Relaxed point defects in MgC2 (P42/mnm)

Each is one defect in a periodic cell, named by the atoms that it adds and removes. Nearby atoms may have rearranged, and its site needn't be the most stable one. Unless it was free, the lattice is the bulk crystal's, which may come from another functional.

Mg in place of one C atom (C39Mg21, charge +2), loosely relaxed in r2SCAN:
60
Lattice="0 0 -9.8691 3.9364 7.8727 -4.9346 7.8727 -3.9364 -4.9346" pbc="T T T"
Mg 9.595 1.719 -17.012
Mg 7.843 3.963 -14.863
C 9.719 -0.182 -14.83
C 9.52 1.112 -14.778
C 6.3 2.492 -14.813
C 5.712 5.524 -14.829
C 6.405 6.567 -14.83
Mg 4.138 7.169 -14.61
Mg 7.402 0.567 -14.51
C 7.545 -3.391 -12.481
Mg 9.622 1.67 -12.484
C 3.662 0.616 -12.383
C 8.299 3.433 -12.425
C 3.596 4.586 -12.367
Mg 5.826 -2.058 -12.323
C 4.412 -0.379 -12.268
C 8.235 -0.399 -12.275
C 7.338 0.468 -12.261
C 4.468 3.69 -12.329
C 7.474 4.363 -12.286
Mg 5.84 2.029 -12.166
Mg 6.033 6.009 -12.205
C 2.158 2.435 -9.969
C 5.761 -2.825 -9.859
C 6.458 -1.789 -9.874
Mg 7.912 -0.187 -9.903
Mg 3.528 0.643 -9.948
C 9.245 1.473 -9.91
C 5.398 1.771 -9.855
C 10.205 2.259 -9.827
C 6.374 2.552 -9.821
Mg 8.231 3.699 -9.793
Mg 4.116 3.902 -9.773
C 5.238 5.753 -9.82
C 6.186 6.565 -9.835
Mg 5.539 -2.28 -7.552
C 8.389 -0.368 -7.559
Mg 1.997 2.099 -7.556
C 4.329 -0.465 -7.492
C 0.603 -0.289 -7.478
C 3.538 0.504 -7.452
Mg 5.675 1.754 -7.488
Mg 6.121 6.144 -7.453
C 7.404 0.39 -7.422
C 4.384 3.5 -7.406
C 3.563 4.443 -7.373
C 7.57 4.48 -7.436
C 8.385 3.539 -7.303
C 7.393 -3.468 -7.212
C 4.468 7.603 -7.177
Mg 8.088 -1.844 -5.965
C 5.519 -2.312 -4.98
Mg 0.166 0.136 -5.008
Mg 3.75 0.24 -4.964
C 1.633 1.682 -4.978
C 5.373 1.659 -4.983
C 2.532 2.546 -4.954
Mg 4.194 3.92 -5.049
C 6.252 -1.299 -4.936
Mg 2.497 2.46 -2.624

Mg in place of one C atom (C39Mg21, charge +4), relaxed in r2SCAN:
60
Lattice="0 0 -9.8691 3.9364 7.8727 -4.9346 7.8727 -3.9364 -4.9346" pbc="T T T"
Mg 9.652 1.721 -17.258
Mg 8.085 -2.006 -15.25
Mg 7.251 0.519 -14.946
C 10.289 1.903 -14.875
C 6.325 2.495 -14.804
Mg 7.862 3.99 -14.821
C 5.646 5.252 -14.773
C 6.557 6.109 -14.789
Mg 4.233 6.9 -14.708
C 9.791 0.782 -14.578
C 9.172 -0.437 -14.125
C 8.347 -0.072 -13.034
C 7.702 -3.248 -12.783
Mg 5.799 -2.113 -12.435
C 3.523 0.51 -12.363
C 8.352 3.478 -12.399
C 3.453 4.286 -12.402
C 4.37 -0.408 -12.26
C 4.333 3.403 -12.287
C 7.497 4.381 -12.265
Mg 6.216 6.141 -12.255
C 7.509 0.382 -12.214
Mg 5.78 1.799 -12.212
Mg 9.764 1.884 -12.158
Mg 3.888 7.659 -10.107
Mg 7.55 0.169 -9.957
C 5.669 -2.642 -9.879
C 6.384 -1.618 -9.869
Mg 4.321 -0.393 -9.88
C 5.415 1.488 -9.87
Mg 4.206 3.965 -9.885
C 5.469 5.645 -9.894
C 6.283 6.587 -9.884
C 9.078 1.618 -9.804
C 10.195 2.161 -9.788
C 6.177 2.478 -9.84
Mg 7.903 3.836 -9.84
C 0.697 -0.205 -7.693
C 4.405 -0.473 -7.5
C 3.645 0.52 -7.517
Mg 5.885 1.984 -7.521
C 7.556 4.419 -7.47
Mg 6.18 6.121 -7.478
Mg 5.659 -2.283 -7.412
C 7.481 0.434 -7.361
Mg 2.237 2.167 -7.406
C 4.407 3.544 -7.45
C 8.377 3.486 -7.319
C 3.522 4.413 -7.299
C 8.335 -0.473 -7.221
C 7.523 -3.453 -6.991
C 1.377 1.502 -5.074
C 2.261 2.395 -5.095
C 6.028 -1.287 -4.971
Mg 3.912 0.126 -5.004
Mg 4.012 3.773 -4.994
C 5.294 -2.297 -4.947
C 5.342 1.724 -4.941
Mg 2.218 2.214 -2.876
C 0.632 -0.296 -2.084

Mg in place of one C atom (C39Mg21, charge +3, atomic moments summing to 0.5 μB), loosely relaxed in r2SCAN:
60
Lattice="0 0 -9.8691 3.9364 7.8727 -4.9346 7.8727 -3.9364 -4.9346" pbc="T T T"
Mg 9.561 1.746 -17.253
Mg 7.765 4.112 -14.909
C 6.331 2.528 -14.826
C 5.699 5.479 -14.816
C 6.468 6.465 -14.815
C 9.606 0.863 -14.692
Mg 4.185 7.169 -14.613
Mg 7.421 0.57 -14.549
C 7.553 -3.38 -12.486
C 3.639 0.615 -12.369
Mg 9.658 1.727 -12.361
C 8.274 3.428 -12.432
Mg 5.835 -2.048 -12.34
C 4.421 -0.359 -12.285
C 8.274 -0.355 -12.262
C 7.371 0.51 -12.288
C 4.438 3.7 -12.316
C 7.454 4.362 -12.285
C 3.532 4.561 -12.288
Mg 5.902 2.113 -12.202
Mg 6.083 6.07 -12.175
C 5.756 -2.795 -9.88
C 6.419 -1.736 -9.895
Mg 7.693 0.009 -9.911
Mg 3.612 0.511 -9.91
C 9.198 1.537 -9.866
C 5.423 1.727 -9.857
C 2.109 2.197 -9.945
C 10.193 2.284 -9.799
C 6.349 2.568 -9.83
C 1.881 3.491 -9.848
Mg 8.156 3.786 -9.81
C 5.252 5.817 -9.797
C 6.227 6.596 -9.827
Mg 4.132 3.983 -9.741
Mg 5.508 -2.302 -7.601
C 4.343 -0.459 -7.504
C 8.387 -0.394 -7.531
C 0.607 -0.282 -7.481
Mg 5.703 1.778 -7.478
C 7.57 4.513 -7.458
Mg 6.19 6.243 -7.456
C 7.425 0.398 -7.416
C 3.552 0.508 -7.426
Mg 2.051 2.128 -7.361
C 4.365 3.481 -7.42
C 3.536 4.414 -7.352
C 7.332 -3.528 -7.267
C 8.354 3.546 -7.323
C 4.435 7.588 -7.17
Mg 8.026 -1.925 -6.008
Mg 4.216 3.884 -5.068
C 5.487 -2.275 -4.992
Mg 0.134 0.148 -5.041
Mg 3.875 0.178 -4.961
C 1.633 1.677 -4.968
C 5.414 1.683 -4.98
C 2.547 2.525 -4.973
C 6.248 -1.283 -4.935
Mg 2.476 2.437 -2.732

Mg in place of one C atom (C39Mg21, charge +5, atomic moments summing to 0.5 μB), loosely relaxed in r2SCAN:
60
Lattice="0 0 -9.8691 3.9364 7.8727 -4.9346 7.8727 -3.9364 -4.9346" pbc="T T T"
Mg 9.716 1.771 -17.299
Mg 8.217 -1.981 -15.255
Mg 7.15 0.504 -15.021
C 10.381 2.124 -14.855
C 6.246 2.486 -14.756
Mg 7.739 4.028 -14.764
C 5.555 5.316 -14.741
C 6.46 6.177 -14.695
C 9.802 1.038 -14.59
C 9.179 -0.154 -14.205
C 8.394 0.025 -13.066
C 8.379 3.493 -12.37
C 3.492 4.316 -12.363
Mg 5.63 -2.151 -12.342
C 7.463 0.244 -12.251
C 3.429 0.508 -12.286
C 7.488 4.364 -12.255
C 4.251 -0.437 -12.241
Mg 5.726 1.731 -12.181
Mg 10.058 2.159 -12.222
C 4.335 3.398 -12.243
Mg 6.169 6.093 -12.224
Mg 3.993 7.705 -10.132
C 5.535 -2.596 -9.902
C 6.34 -1.641 -9.908
Mg 7.644 0.029 -9.921
C 5.419 1.455 -9.858
C 9.141 1.513 -9.86
Mg 4.286 3.85 -9.897
C 5.47 5.591 -9.904
C 6.263 6.55 -9.891
Mg 4.273 -0.396 -9.831
C 10.158 2.226 -9.797
C 6.243 2.396 -9.847
Mg 7.976 3.742 -9.847
C 0.53 0.768 -8.477
C 0.378 0.055 -7.46
Mg 5.779 1.859 -7.544
C 4.31 3.431 -7.493
Mg 6.103 6.023 -7.522
Mg 5.678 -2.317 -7.406
C 4.455 -0.524 -7.433
C 3.645 0.427 -7.405
C 7.484 0.417 -7.366
C 3.513 4.384 -7.354
C 7.499 4.35 -7.428
Mg 2.221 2.041 -7.294
C 8.396 3.484 -7.305
C 8.35 -0.475 -7.204
C 4.472 7.448 -7.192
C 7.519 -3.49 -7.058
C 2.231 2.505 -5.052
C 1.37 1.594 -5.04
Mg 3.981 3.822 -5.011
Mg 4.183 7.008 -4.95
C 5.354 -2.374 -4.862
C 6.101 -1.374 -4.908
Mg 3.984 -0.024 -4.927
C 5.291 1.681 -4.87
Mg 2.264 2.269 -2.865

C in place of one Mg atom (C41Mg19, charge +2), loosely relaxed in r2SCAN:
60
Lattice="0 0 -9.8691 3.9364 7.8727 -4.9346 7.8727 -3.9364 -4.9346" pbc="T T T"
Mg 10.026 2.015 -17.176
C 5.142 6.31 -14.985
Mg 8.179 -0.335 -14.772
C 9.749 1.199 -14.804
C 6.379 2.447 -14.814
C 10.167 2.378 -14.815
Mg 7.841 4.094 -14.78
C 6.146 5.597 -14.846
Mg 9.748 1.87 -12.475
Mg 5.775 -2.065 -12.431
C 8.405 -0.418 -12.351
C 4.355 3.355 -12.356
C 8.303 3.505 -12.362
C 4.201 -0.555 -12.259
C 7.59 0.525 -12.256
Mg 6.187 2.184 -12.308
C 3.458 4.226 -12.349
C 7.408 4.376 -12.304
C 7.357 -3.548 -12.238
C 3.244 0.246 -12.189
Mg 6.033 6.074 -12.174
C 4.286 7.361 -12.202
Mg 7.527 -3.649 -9.949
C 5.495 -2.209 -9.898
C 6.388 -1.329 -9.897
Mg 4.185 -0.087 -9.874
Mg 8.185 0.025 -9.861
C 5.315 1.744 -9.87
Mg 7.769 4.126 -9.906
C 5.489 5.541 -9.854
C 0.769 0.725 -9.785
C 1.584 1.666 -9.8
C 9.708 1.914 -9.783
C 6.265 2.554 -9.85
C 10.651 2.729 -9.794
Mg 4.037 3.963 -9.838
C 6.369 6.427 -9.835
C 7.502 -3.696 -7.807
Mg 6.011 5.839 -7.556
C 4.327 -0.491 -7.493
C 3.361 0.304 -7.499
C 7.472 0.445 -7.455
C 7.55 4.341 -7.459
Mg 6.11 -1.761 -7.417
C 8.261 -0.52 -7.355
Mg 1.642 1.627 -7.403
Mg 6.197 2.218 -7.425
C 8.412 3.445 -7.35
C 4.547 3.674 -7.337
C 3.648 4.545 -7.309
C 3.839 7.622 -6.713
C 4.064 7.311 -5.297
C 5.385 -2.264 -4.986
Mg 4.151 -0.137 -4.96
C 1.419 1.653 -4.977
C 2.382 2.452 -4.971
Mg 4.214 3.567 -4.964
C 6.312 -1.429 -4.936
C 5.503 1.553 -4.938
Mg 2.062 2.037 -2.556

C in place of one Mg atom (C41Mg19, charge -2), loosely relaxed in r2SCAN:
60
Lattice="0 0 -9.8691 3.9364 7.8727 -4.9346 7.8727 -3.9364 -4.9346" pbc="T T T"
Mg 10.164 2.295 -17.441
C 9.495 1.499 -14.876
C 10.384 2.376 -14.943
Mg 7.798 0.097 -14.776
C 6.386 2.299 -14.832
Mg 7.72 4.018 -14.801
C 5.586 5.354 -14.794
C 6.431 6.271 -14.816
C 7.421 -3.51 -12.474
Mg 5.733 -2.166 -12.401
C 4.305 -0.525 -12.361
C 3.451 0.386 -12.377
C 7.347 0.38 -12.358
Mg 5.607 1.653 -12.399
C 4.29 3.405 -12.359
C 8.448 3.596 -12.369
C 7.407 4.281 -12.351
C 3.508 4.378 -12.397
C 4.474 7.379 -12.438
C 8.438 -0.228 -12.335
Mg 10.217 2.351 -12.251
Mg 5.67 5.579 -12.338
Mg 7.897 -3.843 -9.951
C 5.499 -2.529 -9.94
C 6.389 -1.656 -9.941
Mg 7.617 0.112 -9.926
C 5.43 1.472 -9.947
C 9.252 1.481 -9.869
C 2.22 2.164 -9.943
C 10.263 2.212 -9.947
C 6.327 2.34 -9.908
Mg 3.611 3.948 -9.945
Mg 7.852 3.91 -9.936
C 5.398 5.309 -9.939
C 6.28 6.196 -9.931
Mg 3.626 0.249 -9.836
C 1.414 1.386 -9.253
C 0.812 0.771 -8.251
C 7.526 -3.458 -7.499
C 8.355 3.498 -7.466
C 4.462 7.463 -7.514
Mg 5.99 -1.946 -7.409
C 8.241 -0.491 -7.421
C 4.417 -0.433 -7.447
C 7.358 0.388 -7.443
C 3.712 0.597 -7.407
Mg 5.767 1.836 -7.403
C 4.436 3.567 -7.407
C 7.44 4.346 -7.444
C 3.621 4.512 -7.424
Mg 5.882 5.854 -7.429
Mg 2.277 2.321 -7.344
C 5.381 -2.349 -4.972
C 6.274 -1.478 -4.958
Mg 3.929 -0.136 -5.008
C 1.671 1.501 -5.034
C 2.48 2.449 -4.992
C 5.482 1.438 -4.931
Mg 3.718 4.23 -4.94
Mg 1.858 1.888 -2.333

C in place of one Mg atom (C41Mg19, charge -1, atomic moments summing to 0.5 μB), relaxed in r2SCAN:
60
Lattice="0 0 -9.8691 3.9364 7.8727 -4.9346 7.8727 -3.9364 -4.9346" pbc="T T T"
Mg 10.053 2.174 -17.41
C 10.376 2.392 -14.96
C 9.508 1.496 -14.872
Mg 7.729 0.184 -14.779
C 6.386 2.306 -14.839
Mg 7.733 4.016 -14.811
C 5.586 5.321 -14.824
C 6.462 6.208 -14.827
C 4.487 7.365 -12.557
C 7.46 -3.461 -12.534
Mg 5.756 -2.125 -12.401
C 7.35 0.342 -12.361
Mg 5.661 1.682 -12.388
C 4.328 3.407 -12.355
C 8.454 3.576 -12.355
C 7.433 4.292 -12.351
C 3.519 4.358 -12.375
Mg 5.693 5.578 -12.359
C 4.308 -0.499 -12.332
C 8.385 -0.354 -12.326
C 3.458 0.415 -12.348
Mg 10.222 2.352 -12.17
Mg 3.648 3.997 -9.965
Mg 7.772 -3.754 -9.878
C 5.508 -2.523 -9.935
C 6.368 -1.62 -9.909
Mg 7.608 0.142 -9.925
C 5.462 1.464 -9.927
C 9.273 1.46 -9.875
C 2.28 2.149 -9.935
C 10.304 2.166 -9.888
C 6.32 2.371 -9.908
Mg 7.737 4.034 -9.926
C 5.417 5.341 -9.947
C 6.3 6.226 -9.925
Mg 3.791 0.077 -9.84
C 1.473 1.379 -9.301
C 0.725 0.641 -8.473
C 7.522 -3.439 -7.482
C 4.407 -0.415 -7.456
C 8.363 3.524 -7.454
C 7.443 4.366 -7.463
C 4.45 7.473 -7.49
Mg 5.952 -1.955 -7.378
C 8.284 -0.456 -7.383
C 7.383 0.404 -7.424
C 3.646 0.571 -7.375
Mg 5.769 1.838 -7.422
C 4.39 3.532 -7.448
C 3.566 4.471 -7.442
Mg 5.89 5.873 -7.416
Mg 2.291 2.324 -7.258
C 5.368 -2.319 -4.971
C 6.256 -1.441 -4.961
Mg 3.971 -0.152 -4.992
C 1.604 1.513 -5.01
C 5.469 1.46 -4.935
C 2.455 2.423 -4.944
Mg 3.735 4.196 -4.917
Mg 1.898 1.923 -2.458
